Relaxed point defects in Bi2W2O9 (Pbcn)

Each is one defect in a periodic cell, named by the atoms that it adds and removes. Nearby atoms may have rearranged, and its site needn't be the most stable one. Unless it was free, the lattice is the bulk crystal's, which may come from another functional.

Bi in place of one O atom (Bi33O143W32, charge -1), loosely relaxed in r2SCAN:
208
Lattice="0 0 10.9158 0 -10.8713 5.4579 23.8416 0 0" pbc="T T T"
Bi 19.171 -1.458 0.83
W 13.752 -1.377 0.934
O 11.919 -1.667 1.348
O 15.538 -0.99 1.286
Bi 23.78 -0.724 1.261
O 8.299 -0.988 1.476
W 10.088 -1.37 1.796
Bi 4.675 -1.46 1.89
O 17.819 -2.679 2.333
O 22.13 -2.603 2.506
O 9.832 -2.886 2.738
O 14.009 -2.534 2.721
O 2.103 -5.462 2.849
O 1.979 -0.029 2.751
O 1.634 -2.801 2.926
O 10.347 -5.654 3.118
O 5.96 -5.47 3.13
O 5.992 -2.745 3.12
O 10.351 -0.224 3.12
O 5.968 -0.035 3.105
Bi 19.15 -3.943 3.54
Bi 16.585 -6.683 3.56
Bi 16.573 -1.256 3.564
W 13.755 -4.048 3.665
W 21.962 -6.784 3.79
W 21.901 -1.401 3.927
O 20.141 -7.151 4.041
O 15.548 -4.433 3.986
O 20.055 -1.67 4.017
O 23.825 -1.071 4.019
O 3.694 -7.161 4.128
O 11.924 -3.751 4.109
O 3.678 -1.656 4.064
O -0.001 -6.546 4.15
O 8.297 -4.427 4.183
W 1.859 -6.786 4.302
W 1.845 -1.349 4.381
W 10.089 -4.039 4.522
Bi 7.254 -6.655 4.623
Bi 4.689 -3.942 4.62
Bi 7.246 -1.224 4.582
O 17.83 -8.192 5.063
O 13.514 -5.646 5.078
O 17.862 -5.483 5.069
O 17.825 -2.765 5.075
O 13.507 -0.211 5.075
O 17.848 -0.045 5.084
O 22.172 -8.297 5.222
O 22.136 -2.823 5.222
O 14.036 -8.307 5.439
O 21.725 -5.495 5.353
O 14.039 -2.871 5.44
O 21.691 -0.077 5.401
O 9.801 -7.978 5.475
O 9.813 -2.541 5.475
O 2.025 -10.831 5.561
O 2.131 -5.407 5.584
O 1.668 -8.083 5.719
O 1.66 -2.599 5.662
O 6.001 -10.801 5.821
O 10.326 -10.64 5.841
O 6.003 -8.089 5.838
O 10.33 -5.204 5.84
O 5.999 -2.643 5.83
O 5.967 -5.36 5.855
Bi 16.604 -9.619 6.312
Bi 19.108 -6.876 6.282
Bi 16.579 -4.178 6.296
Bi 19.122 -1.48 6.308
W 13.753 -6.812 6.396
W 13.752 -1.373 6.395
W 21.85 -9.359 6.632
W 21.961 -4.123 6.576
O 20.031 -9.282 6.749
O 15.542 -6.419 6.745
O 15.538 -0.977 6.746
O 11.918 -7.105 6.806
O 0.008 -4.295 6.825
O 20.137 -3.72 6.795
O 11.921 -1.669 6.804
O 3.827 -9.27 6.937
O 8.295 -6.41 6.933
O 3.706 -3.7 6.866
O 8.301 -0.977 6.935
W 2.025 -9.403 7.033
W 1.885 -4.141 7.042
Bi 7.245 -9.606 7.335
W 10.087 -6.806 7.251
Bi 4.731 -1.457 7.313
W 10.091 -1.367 7.252
Bi 4.736 -6.855 7.364
Bi 7.27 -4.16 7.358
O 17.847 -10.822 7.816
O 13.488 -10.63 7.796
O 17.834 -8.108 7.801
O 17.877 -5.381 7.789
O 13.486 -5.194 7.797
O 17.834 -2.667 7.806
O 22.236 -8.069 7.902
O 22.199 -2.578 7.96
O 21.778 -10.806 8.146
O 21.748 -5.393 8.07
O 9.826 -8.318 8.194
O 14.011 -7.968 8.178
O 9.831 -2.883 8.191
O 14.006 -2.532 8.177
O 2.115 -5.458 8.314
O 2.119 -0.052 8.271
O 1.676 -8.251 8.382
O 1.691 -2.784 8.396
O 6.021 -8.172 8.581
O 10.353 -5.659 8.574
O 5.978 -5.463 8.577
O 6.014 -2.74 8.569
O 10.363 -0.224 8.577
O 5.994 -0.022 8.558
Bi 16.585 -6.676 9.02
Bi 19.148 -3.958 9.023
Bi 16.591 -1.239 9.047
W 13.752 -9.483 9.12
Bi 19.099 -9.421 9.075
W 13.757 -4.047 9.118
W 21.977 -6.754 9.347
W 21.972 -1.347 9.251
O 15.538 -9.869 9.447
O 20.159 -7.179 9.449
O 15.548 -4.43 9.425
O 0.007 -6.549 9.521
O 20.143 -1.65 9.531
O 8.3 -9.87 9.637
O 11.919 -9.184 9.562
O 3.712 -7.14 9.583
O 8.299 -4.428 9.617
O 11.92 -3.751 9.566
O 3.789 -1.622 9.652
W 1.95 -1.433 9.687
O 23.835 -1.045 9.708
W 1.881 -6.789 9.841
W 10.088 -9.476 9.979
W 10.09 -4.04 9.975
Bi 4.686 -9.369 10.089
Bi 7.255 -6.672 10.082
Bi 4.705 -3.939 10.112
Bi 7.265 -1.239 10.071
O 17.828 -8.201 10.535
O 13.518 -5.643 10.532
O 17.881 -5.484 10.513
O 17.854 -2.759 10.524
O 13.515 -0.211 10.531
O 17.871 -0.05 10.538
O 22.185 -8.275 10.664
O 22.167 -2.841 10.671
O 21.709 -5.488 10.812
O 14.026 -8.307 10.898
O 9.806 -7.977 10.932
O 14.033 -2.874 10.895
O 9.807 -2.543 10.93
O 2.117 -10.813 10.99
O 2.127 -5.405 11.036
O 21.798 -0.108 10.958
O 1.667 -8.045 11.149
O 1.726 -2.634 11.103
O 5.978 -10.808 11.296
O 10.333 -10.637 11.3
O 6.001 -8.09 11.307
O 5.97 -5.374 11.306
O 10.319 -5.205 11.295
O 6.028 -2.664 11.31
Bi 16.572 -9.631 11.776
Bi 19.142 -6.916 11.757
Bi 16.609 -4.182 11.754
W 13.755 -6.809 11.851
W 21.985 -9.493 11.999
W 21.964 -4.061 12.013
O 15.544 -6.425 12.196
O 20.117 -3.746 12.237
O -0.001 -9.802 12.267
O 3.707 -9.162 12.335
O 20.145 -9.155 12.259
O 11.919 -7.092 12.263
O 23.835 -4.324 12.265
O 3.729 -3.739 12.344
O 8.292 -6.424 12.396
W 1.862 -9.493 12.548
W 1.88 -4.063 12.541
W 10.087 -6.802 12.71
Bi 7.284 -9.612 12.784
Bi 4.689 -6.901 12.814
Bi 7.245 -4.173 12.813
O 17.879 -5.394 13.247
O 17.866 -10.816 13.263
O 13.481 -10.627 13.253
O 17.847 -8.101 13.252
O 13.495 -5.195 13.257
O 22.208 -8.02 13.392
O 21.729 -5.383 13.545
O 21.748 -10.787 13.593
O 14.008 -7.967 13.634
O 9.84 -8.318 13.65
O 1.637 -8.252 13.872
O 6.024 -8.187 14.023
Bi 19.162 -9.392 14.471
W 13.755 -9.482 14.576
O 15.545 -9.869 14.885
O 11.923 -9.183 15.03
O 8.31 -9.869 15.071
W 10.092 -9.475 15.437
Bi 4.759 -9.405 15.468

Bi in place of one O atom (Bi33O143W32, charge +2, atomic moments summing to 0.9 μB), loosely relaxed in r2SCAN:
208
Lattice="0 0 10.9158 0 -10.8713 5.4579 23.8416 0 0" pbc="T T T"
O 22.095 -0.063 0.046
Bi 19.087 -1.452 0.894
W 13.744 -1.37 0.934
O 15.536 -0.971 1.302
O 11.924 -1.669 1.351
Bi 23.606 -1.426 1.35
O 8.301 -0.985 1.468
W 10.092 -1.367 1.799
Bi 4.738 -1.47 1.868
O 17.768 -2.678 2.34
O 22.239 -2.642 2.543
O 1.945 -0.101 2.633
O 9.83 -2.879 2.743
O 14.022 -2.521 2.726
O 2.1 -5.527 2.8
O 1.6 -2.845 2.903
O 10.357 -5.648 3.12
O 5.99 -5.475 3.125
O 6.016 -2.754 3.111
O 10.351 -0.214 3.117
O 5.996 -0.041 3.101
Bi 16.521 -6.674 3.536
Bi 19.065 -3.938 3.584
Bi 16.502 -1.23 3.554
W 13.748 -4.033 3.667
O 20.111 -1.541 3.784
W 21.964 -6.813 3.894
O 20.142 -7.135 3.994
O 15.551 -4.418 4.014
O 3.656 -1.664 4.023
O 0.009 -1.121 3.981
O 3.686 -7.136 4.11
O 0.015 -6.596 4.132
O 11.93 -3.735 4.104
W 21.895 -1.345 4.085
O 8.304 -4.429 4.186
W 1.883 -6.797 4.385
W 1.856 -1.343 4.393
W 10.097 -4.034 4.526
Bi 7.305 -6.647 4.624
Bi 4.728 -3.965 4.602
Bi 7.275 -1.23 4.583
O 17.781 -8.157 5.064
O 13.508 -5.64 5.075
O 17.847 -5.439 5.064
O 17.827 -2.727 5.078
O 13.505 -0.207 5.072
O 17.833 -0.013 5.096
O 22.121 -8.276 5.292
O 21.733 -5.482 5.333
O 22.055 -2.739 5.269
O 14.054 -8.294 5.441
O 14.04 -2.867 5.447
O 21.718 -0.018 5.372
O 1.977 -10.711 5.506
O 9.807 -7.976 5.48
O 2.093 -5.386 5.531
O 9.815 -2.539 5.48
O 1.719 -8.096 5.738
O 1.674 -2.558 5.682
O 6.023 -10.799 5.813
O 10.33 -10.64 5.839
O 6.029 -8.085 5.83
O 10.345 -5.201 5.839
O 6.004 -2.646 5.82
O 6 -5.359 5.853
Bi 16.545 -9.605 6.305
Bi 19.023 -6.829 6.311
Bi 16.517 -4.154 6.274
W 13.745 -6.802 6.393
W 13.743 -1.365 6.393
Bi 19.045 -1.447 6.393
W 21.686 -9.452 6.637
O 19.928 -9.412 6.555
W 21.939 -4.168 6.63
O 15.544 -6.378 6.745
O 15.539 -0.973 6.747
O 11.927 -7.108 6.808
O 23.832 -4.248 6.762
O 3.694 -3.76 6.829
O 20.132 -3.738 6.781
O 11.923 -1.666 6.806
O 8.306 -6.395 6.929
O 8.301 -0.976 6.939
W 2.168 -9.468 7.051
O 3.92 -9.292 7.099
W 1.884 -4.092 7.117
Bi 7.281 -9.601 7.345
Bi 4.809 -6.819 7.338
W 10.096 -6.8 7.256
Bi 4.772 -1.452 7.297
W 10.097 -1.362 7.257
Bi 7.322 -4.143 7.361
O 17.803 -10.8 7.834
O 13.486 -10.615 7.794
O 17.815 -8.088 7.806
O 17.856 -5.369 7.784
O 13.481 -5.18 7.795
O 17.827 -2.644 7.829
O 22.046 -8.141 7.927
O 22.022 -10.778 8.043
O 21.733 -5.431 8.039
O 22.151 -2.652 8.03
O 9.825 -8.31 8.2
O 14.031 -7.955 8.178
O 2.069 -5.506 8.232
O 9.839 -2.878 8.196
O 14.006 -2.518 8.181
O 2.177 -0.072 8.215
O 1.658 -8.338 8.364
O 1.745 -2.825 8.424
O 6.061 -8.145 8.582
O 10.364 -5.652 8.575
O 6.013 -5.446 8.575
O 6.037 -2.728 8.562
O 10.368 -0.216 8.577
O 6.003 -0.009 8.555
Bi 16.52 -6.65 9.002
W 13.742 -9.469 9.117
W 13.749 -4.033 9.116
Bi 19.089 -3.975 9.064
Bi 16.533 -1.231 9.063
Bi 18.996 -9.42 9.156
W 21.991 -1.355 9.246
W 21.955 -6.81 9.327
O 23.824 -6.596 9.424
O 15.553 -4.422 9.419
O 15.534 -9.87 9.46
O 20.131 -7.113 9.536
O 0.06 -1.112 9.52
O 8.3 -9.868 9.644
O 11.923 -9.169 9.561
O 3.664 -7.152 9.56
O 8.305 -4.42 9.609
O 11.927 -3.74 9.576
O 20.204 -1.604 9.638
O 3.753 -1.631 9.687
W 1.942 -1.33 9.737
W 1.857 -6.817 9.834
W 10.091 -9.472 9.983
W 10.096 -4.035 9.98
Bi 4.732 -9.37 10.073
Bi 7.298 -6.674 10.079
Bi 4.75 -3.941 10.084
Bi 7.312 -1.24 10.084
O 17.778 -8.192 10.548
O 13.53 -5.635 10.532
O 17.859 -5.466 10.512
O 17.826 -2.751 10.533
O 13.518 -0.206 10.531
O 17.831 -0.038 10.545
O 22.194 -8.221 10.706
O 21.756 -5.447 10.773
O 22.333 -2.724 10.837
O 2.118 -10.767 10.904
O 14.033 -8.301 10.9
O 9.81 -7.976 10.939
O 2.085 -5.384 10.943
O 14.05 -2.865 10.898
O 9.809 -2.541 10.935
O 1.608 -8.015 11.149
O 1.64 -2.539 11.154
O 5.989 -10.82 11.304
O 10.337 -10.636 11.299
O 6.031 -8.09 11.299
O 5.989 -5.38 11.301
O 10.317 -5.204 11.296
O 6.056 -2.672 11.3
Bi 16.551 -4.179 11.746
Bi 16.501 -9.623 11.785
Bi 19.087 -6.9 11.773
W 13.75 -6.802 11.85
W 21.998 -9.393 12.083
W 21.923 -4.17 12.078
O 0.019 -9.837 12.245
O 20.148 -9.185 12.232
O 15.553 -6.418 12.202
O 0.023 -4.338 12.238
O 20.136 -3.75 12.184
O 3.68 -9.133 12.274
O 11.929 -7.085 12.263
O 3.697 -3.763 12.293
O 8.297 -6.425 12.407
W 1.862 -9.489 12.564
W 1.884 -4.129 12.56
W 10.094 -6.799 12.717
Bi 7.33 -9.618 12.771
Bi 4.741 -6.883 12.78
Bi 7.29 -4.182 12.813
O 13.484 -10.614 13.25
O 17.843 -10.834 13.265
O 17.793 -8.109 13.253
O 17.854 -5.376 13.26
O 13.512 -5.183 13.259
O 22.222 -8.063 13.435
O 21.77 -5.429 13.518
O 21.762 -10.818 13.584
O 14.021 -7.956 13.638
O 9.852 -8.315 13.655
O 1.638 -8.304 13.893
O 6.049 -8.189 14.006
Bi 19.081 -9.376 14.508
W 13.748 -9.472 14.576
O 15.546 -9.869 14.892
O 11.932 -9.173 15.035
O 8.313 -9.865 15.068
W 10.097 -9.472 15.441
Bi 4.843 -9.406 15.414

Bi in place of one O atom (Bi33O143W32, charge +4, atomic moments summing to 0.9 μB), loosely relaxed in r2SCAN:
208
Lattice="0 0 10.9158 0 -10.8713 5.4579 23.8416 0 0" pbc="T T T"
O 21.724 -0.187 0.106
O 2.148 -0.094 0.259
Bi 19.081 -1.465 0.848
W 13.748 -1.382 0.924
O 11.921 -1.683 1.342
O 15.547 -0.981 1.274
O 8.3 -0.998 1.459
Bi 4.855 -1.438 1.76
W 10.101 -1.382 1.791
O 17.822 -2.689 2.323
O 22.307 -2.456 2.445
O 9.817 -2.899 2.726
O 14.025 -2.543 2.707
O 21.851 -5.298 2.772
O 1.907 -2.693 2.801
O 2.11 -5.388 2.979
O 10.36 -5.668 3.115
O 5.98 -5.46 3.132
O 5.993 -2.748 3.131
O 10.353 -0.235 3.112
O 6.016 -0.058 3.098
Bi 16.509 -6.694 3.528
Bi 16.545 -1.25 3.54
Bi 19.053 -4.014 3.575
W 22.038 -6.806 3.726
W 13.752 -4.051 3.65
W 21.922 -1.428 3.823
O 20.155 -1.693 3.915
O 20.256 -7.171 3.984
O 15.548 -4.451 3.976
O 11.921 -3.741 4.103
O 3.701 -7.109 4.175
O 8.295 -4.45 4.151
W 1.806 -1.603 4.197
O 0.035 -6.543 4.265
O 0.032 -0.923 4.335
W 1.919 -6.707 4.434
W 10.108 -4.042 4.512
Bi 4.822 -4.024 4.618
Bi 7.333 -1.258 4.627
Bi 7.375 -6.679 4.662
O 3.46 -1.112 4.694
O 17.848 -5.495 5.043
O 17.827 -8.202 5.077
O 13.509 -5.651 5.07
O 22.233 -2.89 5.145
O 17.825 -2.773 5.059
O 13.512 -0.213 5.07
O 17.844 -0.048 5.063
O 22.236 -8.378 5.171
O 14.033 -8.314 5.43
O 14.045 -2.877 5.427
O 9.79 -7.982 5.463
O 21.724 -5.571 5.475
O 1.57 -2.787 5.527
O 9.792 -2.551 5.465
O 1.755 -8.235 5.576
O 21.667 -0.187 5.585
O 2.154 -5.487 5.744
O 5.996 -10.856 5.838
O 10.328 -10.643 5.837
O 6.073 -8.124 5.829
O 6.01 -5.387 5.844
O 10.327 -5.209 5.827
O 6.029 -2.666 5.842
Bi 16.538 -9.634 6.294
Bi 19.072 -6.886 6.313
Bi 16.529 -4.203 6.259
W 13.749 -6.818 6.382
Bi 19.023 -1.458 6.36
W 13.749 -1.382 6.38
W 21.978 -9.542 6.468
W 21.994 -4.116 6.469
O 15.546 -6.424 6.726
O 15.542 -0.989 6.743
O 11.913 -7.116 6.804
O 20.228 -3.701 6.811
O 11.917 -1.683 6.796
W 2.028 -9.543 6.923
O 20.218 -9.182 6.853
O 8.292 -6.413 6.896
O 23.825 -4.385 6.854
O 3.635 -3.665 6.929
O 8.297 -0.984 6.92
O 23.821 -9.778 6.993
O 3.791 -9.249 7.061
W 10.101 -6.815 7.243
W 1.854 -4.058 7.166
W 10.103 -1.378 7.247
Bi 4.846 -6.897 7.32
Bi 4.763 -1.424 7.273
Bi 7.368 -9.623 7.385
Bi 7.364 -4.155 7.402
O 17.864 -10.825 7.788
O 13.49 -10.637 7.791
O 17.837 -8.101 7.793
O 17.864 -5.395 7.765
O 13.493 -5.204 7.79
O 17.807 -2.678 7.794
O 22.307 -2.468 7.878
O 22.271 -7.975 8.002
O 9.804 -8.324 8.185
O 14.018 -7.976 8.166
O 21.758 -5.247 8.227
O 9.812 -2.893 8.184
O 14.012 -2.541 8.167
O 1.616 -8.121 8.254
O 1.547 -2.689 8.332
O 21.876 -10.646 8.424
O 2.067 -5.351 8.438
O 1.931 -10.726 8.467
O 6.098 -8.178 8.574
O 10.337 -5.665 8.563
O 6.017 -5.457 8.58
O 6.055 -2.726 8.568
O 10.352 -0.235 8.572
Bi 19.08 -9.402 9.044
Bi 16.541 -6.676 8.996
Bi 19.086 -3.974 9.027
Bi 16.514 -1.243 9.01
W 13.752 -9.487 9.108
W 13.75 -4.053 9.107
W 22.021 -1.37 9.225
Bi 23.828 -9.498 9.302
W 21.956 -6.696 9.255
O 15.547 -9.878 9.432
O 15.551 -4.439 9.429
O 20.175 -7.083 9.515
O 20.227 -1.708 9.482
O 8.302 -9.892 9.613
O 11.916 -9.178 9.556
O 3.719 -7.094 9.573
O 8.292 -4.44 9.617
O 11.918 -3.757 9.555
O 3.654 -1.647 9.55
W 1.922 -6.873 9.742
O 23.824 -6.583 9.652
O 23.831 -1.064 9.741
W 1.849 -1.464 9.842
Bi 4.768 -9.484 10.017
W 10.105 -9.479 9.976
Bi 4.808 -3.968 10.007
W 10.101 -4.047 9.975
Bi 7.345 -1.226 10.048
Bi 7.306 -6.704 10.099
O 17.812 -8.194 10.529
O 13.517 -5.65 10.527
O 17.849 -5.476 10.509
O 17.834 -2.764 10.515
O 13.51 -0.217 10.526
O 17.843 -0.047 10.519
O 22.25 -2.936 10.616
O 22.153 -8.399 10.681
O 1.658 -8.282 10.925
O 14.04 -8.312 10.887
O 9.778 -7.987 10.929
O 14.043 -2.876 10.885
O 9.805 -2.55 10.922
O 21.786 -5.586 10.984
O 1.702 -2.81 11.026
O 2.092 -5.613 11.144
O 6.023 -10.823 11.286
O 10.329 -10.642 11.293
O 5.996 -8.123 11.309
O 5.986 -5.401 11.318
O 10.317 -5.213 11.291
O 6.05 -2.662 11.283
Bi 16.529 -9.627 11.729
Bi 16.532 -4.181 11.717
Bi 19.047 -6.879 11.775
W 13.745 -6.818 11.84
O 0.092 -9.947 12.034
W 22.031 -4.084 11.954
W 21.901 -9.587 12.058
O 3.508 -9.547 12.162
O 15.541 -6.42 12.201
O 20.163 -9.175 12.304
O 11.915 -7.115 12.254
O 3.731 -3.853 12.285
O 20.265 -3.707 12.298
O 8.287 -6.407 12.41
O 0.056 -4.285 12.4
W 1.952 -4.266 12.437
W 1.771 -9.438 12.702
W 10.099 -6.813 12.71
Bi 7.341 -9.609 12.781
Bi 4.818 -6.835 12.758
Bi 7.344 -4.19 12.849
O 17.846 -10.843 13.247
O 13.488 -10.639 13.249
O 17.84 -5.4 13.231
O 17.807 -8.121 13.26
O 22.368 -8 13.35
O 13.485 -5.201 13.251
O 9.823 -8.327 13.646
O 14.018 -7.977 13.626
O 21.848 -10.66 13.752
O 1.625 -8.044 13.755
O 1.931 -10.792 13.881
O 6.012 -10.868 14.026
O 6.046 -8.182 14.004
Bi 19.049 -9.415 14.54
W 13.748 -9.49 14.567
O 15.547 -9.882 14.897
O 11.92 -9.186 15.016
O 8.301 -9.879 15.075
W 10.102 -9.484 15.433
Bi 4.85 -9.394 15.434

Bi in place of one W atom (Bi33O144W31, charge -3), loosely relaxed in r2SCAN:
208
Lattice="0 0 10.9158 0 -10.8713 5.4579 23.8416 0 0" pbc="T T T"
W 13.761 -1.382 0.914
O 15.547 -0.968 1.247
O 11.944 -1.68 1.36
O 8.319 -0.998 1.56
W 10.108 -1.379 1.84
Bi 4.572 -1.489 2.102
O 17.874 -2.663 2.26
O 22.233 -2.48 2.322
O 21.671 -5.27 2.666
O 14.036 -2.531 2.707
O 9.872 -2.899 2.773
O 2.381 -0.531 2.799
O 1.559 -3.048 3.117
O 10.408 -5.681 3.172
O 5.969 -5.494 3.197
O 10.403 -0.241 3.166
O 5.939 -0.037 3.249
O 5.984 -2.785 3.25
Bi 16.619 -6.683 3.474
Bi 19.182 -3.968 3.467
Bi 16.626 -1.24 3.492
W 21.995 -6.769 3.628
W 13.76 -4.05 3.637
W 21.997 -1.322 3.639
O 15.547 -4.457 3.943
O 20.183 -7.171 3.954
O 23.817 -6.419 3.964
O 20.212 -1.794 4.018
O 23.83 -1.004 4.014
O 11.949 -3.746 4.122
O 8.338 -4.436 4.218
O 3.611 -7.152 4.271
O 3.71 -1.861 4.374
W 1.821 -6.676 4.484
W 1.855 -1.309 4.465
W 10.112 -4.053 4.563
Bi 7.249 -6.674 4.684
Bi 4.65 -3.958 4.749
Bi 7.216 -1.263 4.713
Bi 4.633 -9.375 4.856
O 17.873 -8.21 4.979
O 13.51 -5.669 5.042
O 17.874 -5.493 4.98
O 17.869 -2.776 4.984
O 13.512 -0.233 5.045
O 17.884 -0.069 4.995
O 22.261 -8.334 5.05
O 22.282 -2.922 5.062
O 14.051 -8.325 5.429
O 21.697 -5.582 5.369
O 2.124 -5.127 5.362
O 14.061 -2.885 5.428
O 21.738 -0.153 5.395
O 9.826 -7.995 5.518
O 9.837 -2.551 5.512
O 1.566 -2.5 5.812
O 5.958 -10.836 5.946
O 10.356 -10.651 5.888
O 6.063 -8.069 5.949
O 1.406 -7.624 5.886
O 6.006 -5.378 5.946
O 10.368 -5.21 5.886
O 5.991 -2.678 5.969
Bi 16.624 -9.628 6.221
Bi 19.17 -6.913 6.201
Bi 16.613 -4.194 6.213
Bi 19.178 -1.487 6.197
W 21.922 -9.564 6.308
W 13.758 -6.82 6.369
W 22.014 -4.106 6.354
W 13.76 -1.384 6.373
O 23.492 -10.277 6.684
O 15.542 -6.414 6.708
O 20.208 -3.679 6.69
O 15.543 -0.972 6.716
O 20.117 -9.062 6.764
O 11.941 -7.121 6.816
O 23.816 -4.451 6.753
O 11.943 -1.689 6.821
O 3.905 -9.063 6.978
O 8.34 -6.415 7.002
O 3.626 -3.684 6.974
O 8.325 -1 6.982
Bi 1.738 -9.563 7.219
W 1.811 -4.086 7.204
W 10.111 -6.816 7.304
W 10.106 -1.386 7.295
Bi 7.222 -9.649 7.431
Bi 4.679 -6.955 7.447
Bi 7.23 -4.188 7.437
Bi 4.65 -1.489 7.433
O 17.907 -10.826 7.703
O 17.846 -8.09 7.711
O 17.876 -5.382 7.711
O 17.86 -2.677 7.7
O 13.487 -10.62 7.767
O 22.353 -7.957 7.785
O 13.489 -5.186 7.767
O 22.292 -2.507 7.779
O 21.705 -5.283 8.1
O 2.042 -0.242 8.098
O 21.533 -10.722 8.158
O 9.853 -8.335 8.238
O 14.028 -7.968 8.168
O 2.081 -5.584 8.153
O 9.858 -2.901 8.237
O 14.037 -2.532 8.167
O 1.446 -2.951 8.525
O 10.406 -5.679 8.631
O 10.386 -0.242 8.619
O 6.023 -8.182 8.704
O 6.005 -5.48 8.699
O 5.953 -2.784 8.667
O 5.958 -0.1 8.66
Bi 19.223 -9.367 8.891
O 1.514 -8.227 8.937
Bi 16.607 -6.686 8.948
Bi 19.184 -3.963 8.908
Bi 16.613 -1.246 8.933
W 13.76 -9.486 9.099
W 22.065 -6.766 9.078
W 13.762 -4.051 9.099
W 21.971 -1.336 9.073
O 20.165 -1.795 9.302
O 15.551 -9.885 9.403
O 20.228 -7.197 9.402
O 15.549 -4.452 9.415
O 11.944 -9.186 9.581
O 23.769 -6.355 9.638
O 11.949 -3.743 9.577
O 3.564 -1.902 9.555
O 23.767 -1.009 9.587
O 8.335 -9.906 9.689
O 8.342 -4.455 9.71
O 3.702 -7.029 9.791
W 1.794 -1.394 9.909
W 10.107 -9.493 10.025
W 1.859 -6.826 10.027
W 10.117 -4.052 10.032
Bi 4.701 -9.393 10.172
Bi 7.234 -6.685 10.157
Bi 4.642 -4.018 10.168
Bi 7.172 -1.298 10.158
O 17.864 -8.189 10.438
O 17.895 -5.49 10.44
O 17.871 -2.776 10.43
O 17.895 -0.05 10.434
O 22.257 -8.358 10.504
O 13.507 -5.671 10.502
O 22.192 -2.889 10.53
O 13.506 -0.234 10.5
O 21.383 -0.083 10.716
O 2.089 -10.678 10.889
O 14.059 -8.322 10.888
O 21.629 -5.557 10.85
O 2.067 -5.124 10.879
O 14.059 -2.885 10.888
O 9.826 -7.993 10.975
O 9.835 -2.55 10.977
O 10.371 -10.648 11.348
O 1.55 -2.443 11.316
O 5.954 -10.813 11.387
O 5.992 -8.118 11.409
O 5.955 -5.421 11.428
O 10.39 -5.206 11.353
O 5.953 -2.712 11.378
O 1.648 -7.775 11.523
Bi 19.197 -6.918 11.618
Bi 19.166 -1.478 11.646
Bi 16.634 -9.619 11.667
Bi 16.626 -4.192 11.673
W 22.015 -9.525 11.814
W 13.757 -6.82 11.83
W 21.977 -4.09 11.827
O 20.205 -9.133 12.127
O 0 -9.771 12.241
O 15.543 -6.405 12.168
O 20.171 -3.675 12.185
O 11.943 -7.129 12.276
O 23.778 -4.39 12.252
O 3.641 -9.187 12.421
O 3.625 -3.663 12.414
O 8.339 -6.404 12.454
W 1.821 -4.133 12.642
W 1.841 -9.527 12.734
W 10.109 -6.814 12.758
Bi 7.214 -9.635 12.935
Bi 4.708 -6.921 12.903
Bi 7.203 -4.162 12.878
O 17.888 -10.813 13.177
O 13.481 -10.621 13.224
O 17.878 -8.103 13.161
O 22.228 -7.933 13.226
O 17.891 -5.382 13.166
O 13.48 -5.184 13.222
O 21.724 -10.716 13.546
O 14.032 -7.969 13.627
O 2.115 -5.661 13.561
O 9.845 -8.332 13.694
O 1.599 -8.47 14.139
O 6.009 -8.181 14.135
Bi 19.176 -9.388 14.382
W 13.755 -9.488 14.557
O 15.543 -9.894 14.867
O 11.936 -9.19 15.034
O 8.324 -9.893 15.145
W 10.098 -9.494 15.48
O 2.275 -10.736 16.147
